Relaxed surfaces of CuPt2InSn2Hf3 (Imm2)

Miller indices refer to the conventional cell with roughly a = 4.4 Å, b = 13.3 Å, c = 6.3 Å. A slab's termination, or an adsorbate's site, needn't be the most stable one. Unless it was free, the lattice is the bulk crystal's, which may come from another functional.

A (101) slab (3 Cu, 9 Hf, 3 In, 6 Pt and 6 Sn atoms), relaxed in r2SCAN with the first 9 atoms held:
27
Lattice="7.7065 0 0 -3.8479 6.6771 0 0 0 24.1459" pbc="T T F"
In 1.321 2.286 11.135
Sn 5.086 4.439 11.211
Sn 1.306 6.623 11.211
Pt 6.412 2.216 12.102
Cu 2.581 4.466 12.08
Pt -1.282 6.662 12.102
Hf 0.01 0.017 12.987
Hf 3.825 2.225 13.011
Hf 0.018 4.425 13.011
In 0.018 0.031 7.721
Sn 3.809 2.226 7.777
Sn 0.026 4.412 7.777
Pt 5.122 0.002 8.514
Cu 1.293 2.238 8.46
Pt -2.555 4.439 8.514
Hf 2.534 0.012 9.332
Hf -1.255 2.201 9.332
Hf 2.578 4.461 9.298
In 2.605 4.508 14.742
Sn 6.446 2.166 14.833
Sn -1.342 6.667 14.833
Cu 0.005 0.009 15.8
Pt 3.855 2.211 15.819
Pt -0.009 4.444 15.819
Hf 1.298 2.246 16.5
Hf 5.111 4.445 16.496
Hf 1.3 6.647 16.496

A (010) slab (2 Cu, 6 Hf, 2 In, 4 Pt and 4 Sn atoms), relaxed in r2SCAN:
18
Lattice="4.4507 0 0 0 6.2979 0 0 0 26.1312" pbc="T T F"
Sn 2.225 1.758 7.323
Pt 0 6.265 7.622
Hf 2.225 4.758 7.672
Hf 0 1.508 9.667
Cu 2.225 3.11 9.743
In 0 4.575 9.779
Sn 2.225 1.618 11.901
Hf 2.225 4.738 11.941
Pt 0 0.004 11.95
Hf 0 1.589 14.19
Pt 2.225 3.153 14.181
Sn 0 4.767 14.23
In 2.225 1.426 16.352
Cu 0 6.259 16.388
Hf 2.225 4.657 16.465
Hf 0 1.609 18.46
Pt 2.225 3.116 18.509
Sn 0 4.907 18.808

A (031) slab (3 Cu, 9 Hf, 3 In, 6 Pt and 6 Sn atoms), relaxed in r2SCAN with the first 9 atoms held:
27
Lattice="4.4507 0 0 2.2253 11.5657 0 0 0 24.1584" pbc="T T F"
Hf 2.225 6.45 11.137
Hf 4.451 10.256 11.133
Hf 4.451 2.565 11.179
Cu 2.225 11.545 12.044
Pt 2.225 3.869 12.062
Pt 4.451 7.718 12.07
In 2.225 1.213 12.915
Sn 4.451 5.152 13.025
Sn 2.225 9.055 12.958
Hf 2.225 1.283 7.643
Hf 4.451 5.139 7.654
Hf 2.224 8.978 7.678
Cu 2.225 6.402 8.327
Pt 4.45 10.276 8.344
Pt 4.451 2.581 8.354
Sn 2.225 3.923 9.338
In 4.45 7.636 9.31
Sn 2.225 11.564 9.405
Hf 4.451 0.024 14.838
Hf 2.225 3.855 14.805
Hf 4.451 7.7 14.853
Pt 2.225 9.008 15.648
Pt 2.226 1.301 15.678
Cu 4.45 5.123 15.655
In 2.225 6.371 16.348
Sn 4.451 2.638 16.383
Sn 4.451 10.281 16.437

A (100) slab (5 Cu, 15 Hf, 5 In, 10 Pt and 10 Sn atoms), relaxed in r2SCAN:
45
Lattice="6.2979 0 0 0 13.345 0 0 0 23.9014" pbc="T T F"
Sn 4.664 2.166 7.268
Sn 4.664 11.179 7.268
In 4.681 6.672 7.441
Cu 6.264 0 7.578
Hf 1.584 2.149 7.587
Pt 0.062 4.385 7.639
Hf 1.472 6.672 7.595
Pt 0.062 8.96 7.639
Hf 1.584 11.196 7.587
Hf 4.689 0 9.675
Pt 3.139 2.221 9.731
Hf 4.772 4.433 9.699
Cu 3.141 6.672 9.715
Hf 4.772 8.912 9.699
Pt 3.139 11.123 9.731
In 1.485 0 9.76
Sn 1.676 4.5 9.757
Sn 1.676 8.845 9.757
Cu 6.268 0 11.951
Hf 1.581 2.198 11.951
Sn 4.773 2.162 11.951
Pt 0.025 4.434 11.951
Hf 1.523 6.672 11.951
In 4.625 6.672 11.951
Pt 0.025 8.911 11.951
Hf 1.581 11.147 11.951
Sn 4.773 11.183 11.951
In 1.485 0 14.141
Sn 1.676 4.5 14.145
Sn 1.676 8.845 14.145
Hf 4.689 0 14.226
Pt 3.139 2.221 14.17
Hf 4.772 4.433 14.203
Cu 3.141 6.672 14.186
Hf 4.772 8.912 14.203
Pt 3.139 11.123 14.17
Cu 6.264 0 16.324
Hf 1.584 2.149 16.315
Pt 0.062 4.385 16.263
Hf 1.472 6.672 16.306
Pt 0.062 8.96 16.263
Hf 1.584 11.196 16.315
In 4.681 6.672 16.46
Sn 4.664 2.166 16.633
Sn 4.664 11.179 16.633

A (011) slab (3 Cu, 9 Hf, 3 In, 6 Pt and 6 Sn atoms), relaxed in r2SCAN with the first 13 atoms held:
27
Lattice="4.4507 0 0 2.2253 7.3782 0 0 0 31.6563" pbc="T T F"
Hf 2.225 2.004 11.769
Sn 4.451 0.06 12.765
Cu 4.451 2.677 13.195
Hf 4.451 5.354 13.717
In 2.225 3.322 14.562
Pt 2.225 6.053 15.127
Hf 4.451 1.377 15.593
Sn 4.451 6.696 16.597
Pt 2.225 2.021 17.03
Hf 2.225 4.691 17.464
Sn 4.451 2.748 18.461
Cu 4.451 5.365 18.891
Hf 2.225 0.663 19.412
Cu 4.451 0.071 7.628
Hf 4.451 2.661 8.235
In 2.225 0.606 8.792
Pt 2.225 3.417 9.418
Hf 2.225 6.057 9.901
Sn 4.451 4.023 10.94
Pt 4.451 6.715 11.342
In 2.225 6.02 20.217
Pt 4.451 1.338 20.811
Hf 4.451 4.016 21.296
Sn 2.225 2.073 22.411
Pt 2.226 4.818 22.639
Hf 4.451 0.114 23.168
Sn 4.451 5.684 23.902

A (130) slab (8 Cu, 24 Hf, 8 In, 16 Pt and 16 Sn atoms), relaxed in r2SCAN:
72
Lattice="6.2979 0 0 0 18.8776 0 0 0 27.5925" pbc="T T F"
Pt 0.092 0.014 7.817
Pt 6.241 12.538 7.758
Cu 6.277 6.298 7.877
Sn 4.643 1.721 8.944
Sn 4.682 7.965 8.859
Sn 1.783 17.106 8.851
In 1.551 4.63 8.952
Sn 1.732 10.942 8.987
In 4.518 14.245 8.964
Hf 4.575 4.665 9.134
Hf 1.473 14.107 9.142
Hf 1.592 1.62 9.213
Hf 1.685 7.933 9.151
Hf 4.714 10.991 9.185
Hf 4.813 17.338 9.166
Cu 6.259 3.142 10.659
Pt 3.165 6.312 10.687
Pt 0.008 9.435 10.684
Cu 3.12 12.581 10.667
Pt 0.022 15.736 10.678
Pt 3.161 18.86 10.662
Hf 4.69 1.576 12.19
Hf 1.592 4.71 12.19
Sn 4.779 4.687 12.203
Hf 4.741 7.883 12.225
Hf 1.534 11.015 12.203
Sn 1.633 14.119 12.209
Hf 4.742 14.13 12.191
Hf 1.593 17.322 12.221
In 1.476 1.573 12.253
Sn 1.619 7.903 12.288
In 4.619 11.015 12.257
Sn 4.77 17.329 12.28
Pt 3.16 3.15 13.788
Pt 0.011 6.289 13.804
Cu 3.121 9.442 13.804
Pt 0.013 12.591 13.803
Pt 3.162 15.726 13.789
Cu 6.27 18.875 13.788
Sn 4.768 1.536 15.304
In 4.625 7.866 15.339
Sn 1.621 10.987 15.312
In 1.47 17.301 15.335
Hf 1.592 1.555 15.367
Hf 4.741 4.729 15.402
Sn 1.63 4.752 15.39
Hf 1.541 7.863 15.403
Hf 4.742 10.994 15.372
Hf 1.593 14.186 15.401
Sn 4.782 14.198 15.384
Hf 4.683 17.301 15.39
Pt 3.157 0.004 16.909
Pt 0.016 3.127 16.906
Cu 3.11 6.297 16.933
Pt 0.012 9.456 16.931
Pt 3.171 12.581 16.914
Cu 6.269 15.735 16.925
Hf 4.833 1.505 18.441
Hf 4.741 7.819 18.379
Hf 1.664 10.979 18.427
Hf 1.565 17.326 18.408
Hf 1.426 4.774 18.458
Hf 4.622 14.209 18.451
In 4.7 4.809 18.641
Sn 1.494 7.718 18.648
In 1.369 14.072 18.629
Sn 4.881 17.374 18.605
Sn 1.533 1.474 18.733
Sn 4.932 11.21 18.742
Cu 3.128 3.14 19.715
Pt 3.241 9.425 19.776
Pt 3.092 15.778 19.834

A (051) slab (5 Cu, 15 Hf, 5 In, 10 Pt and 10 Sn atoms), relaxed in r2SCAN with the first 16 atoms held:
45
Lattice="4.4507 0 0 2.2253 17.1002 0 0 0 27.6466" pbc="T T F"
Hf 4.451 0.604 11.548
In 2.225 7.166 11.941
Pt 2.225 2.041 12.191
Hf 4.451 13.917 12.415
Sn 4.451 3.537 12.774
Pt 2.225 15.378 13
Hf 2.225 10.121 13.194
Sn 4.451 16.838 13.669
Cu 4.451 11.574 13.809
Hf 4.451 6.403 14.006
In 2.225 12.965 14.399
Pt 2.225 7.84 14.648
Hf 2.225 2.616 14.872
Sn 4.451 9.335 15.232
Pt 4.451 4.077 15.458
Hf 2.225 15.92 15.651
Hf 4.451 2.398 7.807
Pt 2.225 3.716 8.224
Hf 4.451 15.634 8.399
Sn 4.451 5.416 8.622
Cu 2.225 17.035 8.82
Hf 2.225 11.889 9.237
In 2.225 1.29 9.538
Pt 4.451 13.314 9.659
Hf 4.451 8.103 9.961
Sn 2.225 14.835 10.324
Pt 2.225 9.543 10.471
Hf 2.225 4.345 10.741
Sn 4.451 11.005 11.227
Cu 4.451 5.781 11.355
Sn 2.225 5.536 16.134
Cu 2.225 0.271 16.218
Hf 4.451 12.281 16.532
In 4.451 1.643 16.767
Pt 2.225 13.674 17.08
Hf 2.225 8.406 17.37
Pt 4.451 9.857 17.866
Sn 4.451 15.152 17.873
Hf 4.451 4.547 18.159
Sn 2.225 11.289 18.362
Cu 2.225 5.983 18.733
Hf 2.225 0.818 18.752
In 4.451 7.383 19.107
Pt 4.451 2.228 19.415
Sn 2.225 3.647 20.014

A (001) slab (4 Cu, 12 Hf, 4 In, 8 Pt and 8 Sn atoms), relaxed in r2SCAN with the first 15 atoms held:
36
Lattice="4.4507 0 0 0 13.345 0 0 0 27.6342" pbc="T T F"
Hf 2.225 0 12.22
In 0 6.672 12.16
Sn 0 2.183 12.292
Hf 2.225 4.474 12.263
Hf 2.225 8.871 12.263
Sn 0 11.162 12.292
Cu 0 0 13.798
Pt 0 4.443 13.836
Pt 0 8.902 13.836
In 2.225 0 15.309
Hf 0 2.198 15.412
Sn 2.225 4.489 15.441
Hf 0 6.672 15.369
Sn 2.225 8.856 15.441
Hf 0 11.147 15.412
Cu 0 0 7.823
In 2.225 0 8.963
Sn 2.225 4.586 8.993
Sn 2.225 8.759 8.993
Hf 0 2.467 9.162
Hf 0 6.672 9.206
Hf 0 10.878 9.162
Pt 2.225 2.256 10.689
Cu 2.225 6.672 10.703
Pt 2.225 11.088 10.689
Cu 2.225 6.672 16.942
Pt 2.225 2.211 16.959
Pt 2.225 11.134 16.959
Hf 2.225 0 18.499
Hf 2.225 4.427 18.489
In 0 6.672 18.515
Hf 2.225 8.918 18.489
Sn 0 2.005 18.722
Sn 0 11.34 18.722
Pt 0 4.373 19.881
Pt 0 8.972 19.881

A (021) slab (5 Cu, 15 Hf, 5 In, 10 Pt and 10 Sn atoms), relaxed in r2SCAN with the first 18 atoms held:
45
Lattice="4.4507 0 0 0 18.3505 0 0 0 27.1887" pbc="T T F"
Pt 2.225 0.549 11.684
Hf 0 7.011 12.08
Sn 2.225 16.196 12.112
Cu 0 4.305 12.415
Sn 0 1.684 12.819
Hf 2.225 10.828 12.808
Pt 2.225 8.114 13.203
In 2.225 5.342 13.514
Hf 0 14.559 13.558
Pt 0 11.886 13.974
Sn 0 9.182 14.402
Hf 2.225 18.348 14.37
Cu 2.225 15.642 14.705
Hf 0 3.814 15.098
Sn 2.225 13.021 15.109
Pt 0 1.1 15.493
Hf 2.225 7.545 15.848
In 0 16.679 15.804
Hf 0 2.681 7.816
Cu 0 0.024 7.96
Hf 2.225 6.507 8.342
Pt 2.225 3.863 8.602
In 2.225 0.932 8.875
Hf 0 10.262 9.127
Pt 0 7.619 9.309
Sn 0 4.907 9.866
Hf 2.225 14.017 9.893
Cu 2.225 11.357 10.044
Sn 2.225 8.729 10.545
Hf 0 17.806 10.545
Pt 0 15.126 10.832
Hf 2.225 3.206 11.265
In 0 12.364 11.251
Pt 2.225 4.895 16.211
Hf 0 11.347 16.708
Sn 2.225 2.216 16.757
Cu 0 8.643 16.956
Sn 0 6.05 17.202
Hf 2.225 15.198 17.452
Pt 2.225 12.49 17.745
In 2.225 9.735 17.871
Hf 0 0.675 18.135
Pt 0 16.341 18.481
Sn 0 13.625 18.747
Sn 2.225 17.556 19.436

A (132) slab (5 Cu, 15 Hf, 5 In, 10 Pt and 10 Sn atoms), relaxed in r2SCAN with the first 9 atoms held:
45
Lattice="7.7065 0 0 0.003 10.904 0 0 0 24.0166" pbc="T T F"
Hf 7.676 2.716 12.011
Pt 2.557 3.625 12.021
In 5.172 4.593 11.951
Hf 2.584 6.351 12.037
Cu 5.147 7.282 11.996
Sn 7.652 8.151 12.024
Hf 5.149 10.01 11.994
Pt 7.705 10.895 12.026
Sn 2.584 0.882 12.065
Sn 2.539 0.822 7.331
Sn 5.296 4.443 7.37
Cu 7.666 0.051 7.65
In 7.599 8.349 7.56
Hf 5.076 10.065 7.6
Hf 0.007 2.696 7.666
Pt 2.561 3.611 7.709
Hf 2.699 6.248 7.702
Pt 5.088 7.318 7.704
Hf 6.41 6.337 9.733
Pt 3.85 0.007 9.788
In 6.434 0.967 9.76
Hf 3.868 2.736 9.785
Cu 6.42 3.646 9.784
Sn 1.194 4.513 9.832
Pt 1.299 7.238 9.757
Hf 1.27 10.012 9.755
Sn 3.851 8.194 9.89
In 3.857 8.233 14.137
Sn 6.332 0.918 14.205
Hf 3.867 2.785 14.245
Pt 1.284 7.246 14.241
Cu 3.858 0.007 14.253
Pt 6.43 3.635 14.254
Sn 1.286 4.513 14.278
Hf 6.388 6.359 14.275
Hf 1.266 9.96 14.294
Pt 7.654 0.018 16.331
Hf 5.236 9.864 16.302
In 2.509 1.035 16.4
Cu 2.537 3.661 16.365
Hf 2.572 6.329 16.37
Pt 5.118 7.228 16.363
Hf 7.668 2.754 16.451
Sn 5.122 4.433 16.715
Sn 0.108 8.085 16.744
